Relaxed structures from a DFT study of one Sn atom on free-standing monolayer 1H-TaS2 with one S vacancy in the upper face

They can include metastable forms and reference structures, such as a clean host or a free molecule. Learned potentials proposed many of the starting structures, and made any amorphous part.

A slab (S31SnTa16), relaxed in rev-vdW-DF2:
48
Lattice="13.3021 0 0 -6.6511 11.52 0 0 0 17" pbc="T T F"
S -1.675 2.924 6.43
S 1.67 2.924 6.437
S 4.971 8.611 6.449
S 8.323 8.614 6.447
S -3.306 11.508 6.444
S 3.298 11.506 6.441
S 4.991 2.887 6.54
S 8.296 2.89 6.547
S 6.644 5.74 6.544
S 0.005 5.769 6.493
S -1.665 8.639 6.511
S 1.665 8.635 6.501
S 6.643 11.487 6.483
S 6.647 0.006 6.577
S 3.336 5.754 6.569
S 9.961 5.758 6.573
Ta 1.668 0.999 7.899
Ta 11.621 1.004 7.902
Ta -0.004 3.834 8.025
Ta 6.647 9.527 7.951
Ta -3.349 9.603 8.035
Ta 3.346 9.604 8.038
Ta 4.929 0.973 8.091
Ta 8.386 0.968 8.093
Ta 3.303 3.796 8.094
Ta 6.642 3.834 8.122
Ta 10.009 3.783 8.091
Ta -1.613 6.721 8.089
Ta 1.627 6.733 8.092
Ta 5.016 6.752 8.102
Ta 8.274 6.75 8.098
Ta 0.018 9.541 8.09
S 6.648 0.005 9.615
S -1.606 2.827 9.64
S 1.6 2.827 9.634
S 3.329 5.755 9.632
S 9.965 5.756 9.621
S -5.032 8.72 9.616
S -1.708 8.661 9.638
S 5.025 8.719 9.62
S -3.451 11.516 9.594
S 3.446 11.513 9.602
S 4.974 2.875 9.673
S 8.317 2.878 9.665
S 0.003 5.718 9.653
S 6.646 5.761 9.676
S 1.704 8.658 9.654
Sn 0.001 0.721 10.57

A slab (S31SnTa16), relaxed in rev-vdW-DF2:
48
Lattice="13.3021 0 0 -6.6511 11.52 0 0 0 17" pbc="T T F"
S 9.941 0.012 6.449
S -4.946 8.614 6.425
S 4.935 8.62 6.427
S -0.016 0.044 6.463
S 3.345 0.017 6.461
S -1.678 2.915 6.462
S 1.666 2.908 6.474
S 0.004 5.766 6.52
S -1.652 8.648 6.515
S 1.651 8.643 6.504
S 6.642 0.024 6.595
S 4.99 2.898 6.567
S 8.29 2.898 6.569
S 3.327 5.76 6.586
S 6.642 5.757 6.553
S 9.97 5.762 6.587
Ta 6.656 9.576 7.837
Ta 1.686 0.965 7.958
Ta 11.587 0.985 7.95
Ta -3.33 9.624 8.032
Ta 3.324 9.627 8.034
Ta 4.935 0.976 8.122
Ta 8.375 0.967 8.119
Ta -0.005 3.827 8.058
Ta 3.3 3.801 8.119
Ta 9.999 3.789 8.113
Ta 6.643 3.856 8.14
Ta -1.616 6.749 8.104
Ta 1.626 6.762 8.107
Ta 5.018 6.777 8.101
Ta 8.279 6.766 8.097
Ta 0.017 9.567 8.105
S 6.646 0.017 9.644
S -1.611 2.803 9.628
S 1.601 2.802 9.627
S 3.331 5.773 9.642
S 9.965 5.771 9.633
S -5.035 8.753 9.599
S 5.034 8.766 9.6
S -3.43 11.51 9.636
S 3.424 11.512 9.637
S 4.975 2.888 9.694
S 8.312 2.887 9.686
S 0.001 5.727 9.667
S 6.644 5.787 9.682
S -1.704 8.679 9.651
S 1.703 8.676 9.667
Sn 6.697 10.889 10.575

A slab (S31SnTa16), relaxed in rev-vdW-DF2:
48
Lattice="13.3021 0 0 -6.6511 11.52 0 0 0 17" pbc="T T F"
S 1.656 2.898 6.448
S 11.615 2.896 6.443
S 4.929 8.596 6.437
S 8.31 8.616 6.444
S -3.322 11.512 6.446
S 3.26 11.495 6.43
S 0.002 0.011 6.483
S 4.979 2.884 6.545
S 8.273 2.876 6.549
S -0.018 5.747 6.5
S 6.622 5.74 6.54
S -1.686 8.628 6.511
S 1.635 8.617 6.493
S 6.622 0.002 6.575
S 3.312 5.741 6.57
S 9.946 5.746 6.578
Ta 11.569 0.94 7.905
Ta 6.594 9.563 7.897
Ta 1.701 0.99 7.95
Ta -0.017 3.807 8.039
Ta -3.363 9.607 8.034
Ta 3.305 9.594 8.025
Ta 8.359 0.946 8.092
Ta 4.918 0.968 8.098
Ta 3.288 3.787 8.103
Ta 6.63 3.839 8.123
Ta 9.984 3.76 8.095
Ta -1.624 6.719 8.091
Ta 1.608 6.73 8.092
Ta 4.992 6.746 8.095
Ta 8.249 6.749 8.092
Ta 0.001 9.542 8.089
S 6.625 -0.001 9.62
S 1.59 2.796 9.621
S 11.683 2.766 9.604
S 3.309 5.746 9.633
S 9.947 5.747 9.616
S -1.728 8.655 9.637
S 4.979 8.707 9.633
S 8.23 8.738 9.592
S -3.441 11.505 9.615
S 3.377 11.482 9.642
S 4.962 2.871 9.677
S 8.293 2.864 9.666
S -0.019 5.702 9.656
S 6.624 5.762 9.675
S 1.677 8.645 9.652
Sn 6.008 11.143 10.57

A slab (S31SnTa16), relaxed in rev-vdW-DF2:
48
Lattice="13.3021 0 0 -6.6511 11.52 0 0 0 17" pbc="T T F"
Sn 11.822 0.853 6.137
S 1.672 2.913 7.647
S -1.677 2.975 7.635
S 4.965 8.615 7.647
S 3.236 11.485 7.635
S 6.635 0.012 7.723
S 4.995 2.894 7.677
S 8.284 2.898 7.675
S 6.641 5.748 7.677
S 0.013 5.754 7.686
S 3.335 5.754 7.728
S 9.958 5.768 7.723
S -4.965 8.62 7.658
S -1.675 8.647 7.704
S 1.674 8.632 7.686
S -3.297 11.51 7.657
S -6.616 11.499 8.237
Ta 0.011 3.843 9.247
Ta 6.642 3.845 9.248
Ta 3.329 9.589 9.247
Ta 4.953 1.012 9.266
Ta 8.328 0.999 9.256
Ta 1.902 1.095 9.256
Ta 11.414 1.09 9.281
Ta 3.334 3.793 9.262
Ta 9.95 3.809 9.257
Ta -1.633 6.713 9.261
Ta 1.645 6.73 9.267
Ta 5.033 6.735 9.262
Ta 8.251 6.724 9.266
Ta 6.654 9.325 9.256
Ta -3.334 9.605 9.263
Ta 0.021 9.578 9.262
S 6.647 0.009 10.796
S -1.651 2.883 10.845
S 5.003 2.895 10.838
S 8.302 2.887 10.823
S 0.002 5.736 10.831
S 6.645 5.74 10.838
S 3.332 5.756 10.797
S 9.967 5.76 10.796
S -1.671 8.645 10.822
S 1.685 8.65 10.831
S 3.329 11.508 10.844
S 1.633 2.883 10.862
S -4.975 8.647 10.863
S 4.971 8.664 10.862
S -3.324 11.505 10.863

A slab (S31SnTa16), relaxed in rev-vdW-DF2:
48
Lattice="13.3021 0 0 -6.6511 11.52 0 0 0 17" pbc="T T F"
Sn 5.368 10.833 6.184
S 11.624 2.902 7.54
S 4.919 8.611 7.518
S 3.227 11.479 7.506
S 6.628 0.01 7.636
S 1.662 2.901 7.594
S 4.986 2.882 7.587
S 8.279 2.889 7.578
S -0.002 5.736 7.605
S 3.328 5.745 7.639
S 6.64 5.733 7.577
S 9.961 5.757 7.621
S -4.974 8.625 7.565
S -1.683 8.646 7.617
S 1.648 8.629 7.603
S -3.305 11.509 7.598
S 0.04 0.014 8.372
Ta 4.957 1.006 9.188
Ta 8.31 1.004 9.171
Ta 1.954 1.12 9.246
Ta 11.371 1.123 9.165
Ta -0.019 3.829 9.168
Ta 3.345 3.788 9.186
Ta 6.636 3.836 9.153
Ta 9.945 3.798 9.152
Ta -1.652 6.715 9.171
Ta 1.641 6.72 9.18
Ta 5.034 6.709 9.172
Ta 8.258 6.714 9.16
Ta 6.667 9.285 9.203
Ta -3.329 9.594 9.184
Ta 0.001 9.586 9.18
Ta 3.282 9.59 9.171
S 6.648 0.011 10.718
S 8.293 2.892 10.735
S -0.012 5.738 10.741
S 6.645 5.737 10.74
S 9.957 5.747 10.698
S 3.334 5.758 10.711
S -1.675 8.63 10.742
S 1.663 8.638 10.745
S 3.302 11.497 10.744
S 1.626 2.921 10.807
S 5.007 2.896 10.76
S 11.637 2.879 10.764
S -4.974 8.631 10.787
S 4.94 8.645 10.754
S -3.301 11.48 10.816

A slab (S31SnTa16), relaxed in rev-vdW-DF2:
48
Lattice="13.3021 0 0 -6.6511 11.52 0 0 0 17" pbc="T T F"
S 6.645 11.507 5.377
Sn 13.291 0.014 7.591
S 3.259 0.007 8.486
S 10.035 0.006 8.479
S 1.642 2.813 8.486
S 11.652 2.809 8.478
S 4.972 2.857 8.483
S 8.321 2.863 8.503
S 0.003 5.738 8.485
S 3.328 5.746 8.465
S 9.963 5.749 8.469
S 6.651 5.766 8.486
S -1.673 8.635 8.498
S 1.673 8.631 8.482
S 5.028 8.674 8.487
S 8.263 8.675 8.486
S -0.009 11.518 8.468
Ta 4.998 0.945 10.05
Ta 8.303 0.927 10.05
Ta -0.011 3.776 10.041
Ta 3.337 3.846 10.046
Ta 9.99 3.845 10.049
Ta -1.671 6.684 10.04
Ta 1.68 6.701 10.037
Ta 4.976 6.69 10.046
Ta 8.323 6.703 10.05
Ta -3.371 9.612 10.042
Ta 0.019 9.607 10.04
Ta 3.365 9.621 10.04
Ta 1.574 0.899 10.062
Ta 11.716 0.904 10.061
Ta 6.636 3.833 10.051
Ta 6.649 9.687 10.063
S 3.244 0.014 11.607
S 10.051 0.015 11.61
S 1.646 2.798 11.601
S 11.652 2.79 11.611
S 4.969 2.858 11.61
S 8.323 2.862 11.592
S 0.005 5.738 11.595
S 3.322 5.749 11.619
S 6.65 5.768 11.608
S 9.97 5.753 11.622
S -1.671 8.634 11.586
S 1.674 8.629 11.597
S 5.041 8.678 11.603
S 8.249 8.684 11.608
S -0.01 11.51 11.623

A slab (S31SnTa16), relaxed in rev-vdW-DF2:
48
Lattice="13.3021 0 0 -6.6511 11.52 0 0 0 17" pbc="T T F"
Sn 6.643 9.586 6.021
S -0.007 0.099 7.653
S 3.328 0.067 7.771
S 6.64 0.056 7.776
S 9.954 0.075 7.776
S 1.676 2.911 7.783
S 4.973 2.907 7.833
S 8.31 2.91 7.835
S 11.604 2.909 7.788
S -0.008 5.815 7.796
S 3.324 5.79 7.782
S 6.644 5.796 7.824
S 9.957 5.79 7.779
S -4.967 8.659 7.793
S -1.652 8.675 7.811
S 1.637 8.676 7.81
S 4.946 8.66 7.79
Ta 11.676 0.948 9.297
Ta 1.619 0.955 9.294
Ta -0.009 3.862 9.327
Ta -3.309 9.68 9.345
Ta 3.303 9.69 9.346
Ta 6.639 9.73 9.322
Ta 5.015 0.965 9.379
Ta 8.264 0.969 9.383
Ta 3.33 3.909 9.376
Ta 6.644 3.87 9.405
Ta 9.963 3.915 9.381
Ta -1.698 6.737 9.362
Ta 1.683 6.743 9.362
Ta 4.963 6.702 9.383
Ta 8.333 6.705 9.385
Ta -0.004 9.691 9.372
S 3.233 0.059 10.903
S 10.044 0.065 10.903
S 1.622 2.838 10.883
S 11.661 2.838 10.883
S 4.955 2.901 10.936
S 8.325 2.905 10.938
S -0.007 5.787 10.907
S 6.642 5.813 10.944
S -1.678 8.679 10.911
S 1.661 8.681 10.911
S 5.029 8.73 10.86
S 8.251 8.739 10.861
S 6.636 0.038 10.979
S -3.328 5.803 10.97
S 3.306 5.801 10.962

A slab (S31SnTa16), relaxed in rev-vdW-DF2:
48
Lattice="13.3021 0 0 -6.6511 11.52 0 0 0 17" pbc="T T F"
S 3.338 0.013 6.43
S 9.902 0.022 6.425
S 1.627 2.929 6.438
S 11.589 2.945 6.425
S 8.314 8.634 6.432
S 4.935 8.658 6.439
S 13.228 0.05 6.497
S 4.961 2.915 6.53
S 8.256 2.921 6.53
S -0.026 5.785 6.492
S 6.614 5.778 6.53
S -1.685 8.66 6.492
S 1.634 8.66 6.492
S 6.619 0.034 6.56
S 3.303 5.78 6.567
S 9.937 5.782 6.56
Ta 1.68 0.965 7.898
Ta 11.513 1.041 7.928
Ta 6.662 9.596 7.901
Ta -0.038 3.844 8.027
Ta -3.358 9.626 8.019
Ta 3.309 9.642 8.027
Ta 4.915 0.995 8.081
Ta 8.335 1.002 8.083
Ta 3.272 3.803 8.085
Ta 9.957 3.812 8.083
Ta 6.612 3.869 8.108
Ta -1.651 6.76 8.08
Ta 1.592 6.768 8.083
Ta 5 6.794 8.086
Ta 8.254 6.776 8.083
Ta -0.023 9.581 8.079
S 3.231 0 9.628
S 6.623 0.032 9.612
S 10.033 0.021 9.606
S 1.562 2.801 9.592
S 11.655 2.833 9.607
S -0.03 5.737 9.642
S 3.3 5.782 9.612
S 9.941 5.78 9.613
S -5.03 8.734 9.629
S -1.725 8.683 9.633
S 1.674 8.688 9.641
S 5.011 8.776 9.592
S 4.947 2.904 9.662
S 8.279 2.908 9.659
S 6.616 5.795 9.662
Sn -6.018 11.174 10.575

A slab (S31Ta16), relaxed in rev-vdW-DF2:
47
Lattice="13.3021 0 0 -6.6511 11.52 0 0 0 17" pbc="T T F"
S 3.344 0.012 6.893
S 9.897 0.015 6.902
S 4.978 2.923 6.928
S 8.254 2.922 6.928
S 1.645 2.956 6.891
S 11.592 2.953 6.902
S -0.03 5.773 6.948
S 6.616 5.759 6.929
S 4.92 8.629 6.892
S 8.318 8.629 6.895
S -1.7 8.668 6.947
S 1.642 8.67 6.949
S 6.621 0.029 6.991
S 3.294 5.785 6.99
S 9.942 5.783 6.991
S 13.27 0.026 7.617
Ta 4.94 1.043 8.517
Ta 8.304 1.048 8.52
Ta 1.895 1.135 8.457
Ta 11.348 1.136 8.477
Ta 3.332 3.82 8.519
Ta 9.902 3.817 8.52
Ta -0.027 3.856 8.502
Ta 6.617 3.867 8.518
Ta 5.014 6.734 8.52
Ta 8.225 6.73 8.519
Ta -1.666 6.756 8.522
Ta 1.607 6.759 8.523
Ta 6.621 9.324 8.46
Ta -3.353 9.623 8.499
Ta -0.027 9.596 8.521
Ta 3.304 9.625 8.501
S 3.283 0.006 10.088
S 6.619 0.029 10.05
S 9.951 0.004 10.096
S -1.673 2.912 10.096
S 1.609 2.902 10.094
S 4.972 2.918 10.108
S 8.26 2.919 10.109
S -0.031 5.76 10.086
S 3.295 5.785 10.054
S 6.616 5.766 10.109
S 9.942 5.784 10.051
S -5.009 8.687 10.088
S -1.712 8.675 10.084
S 1.653 8.677 10.086
S 4.947 8.685 10.093
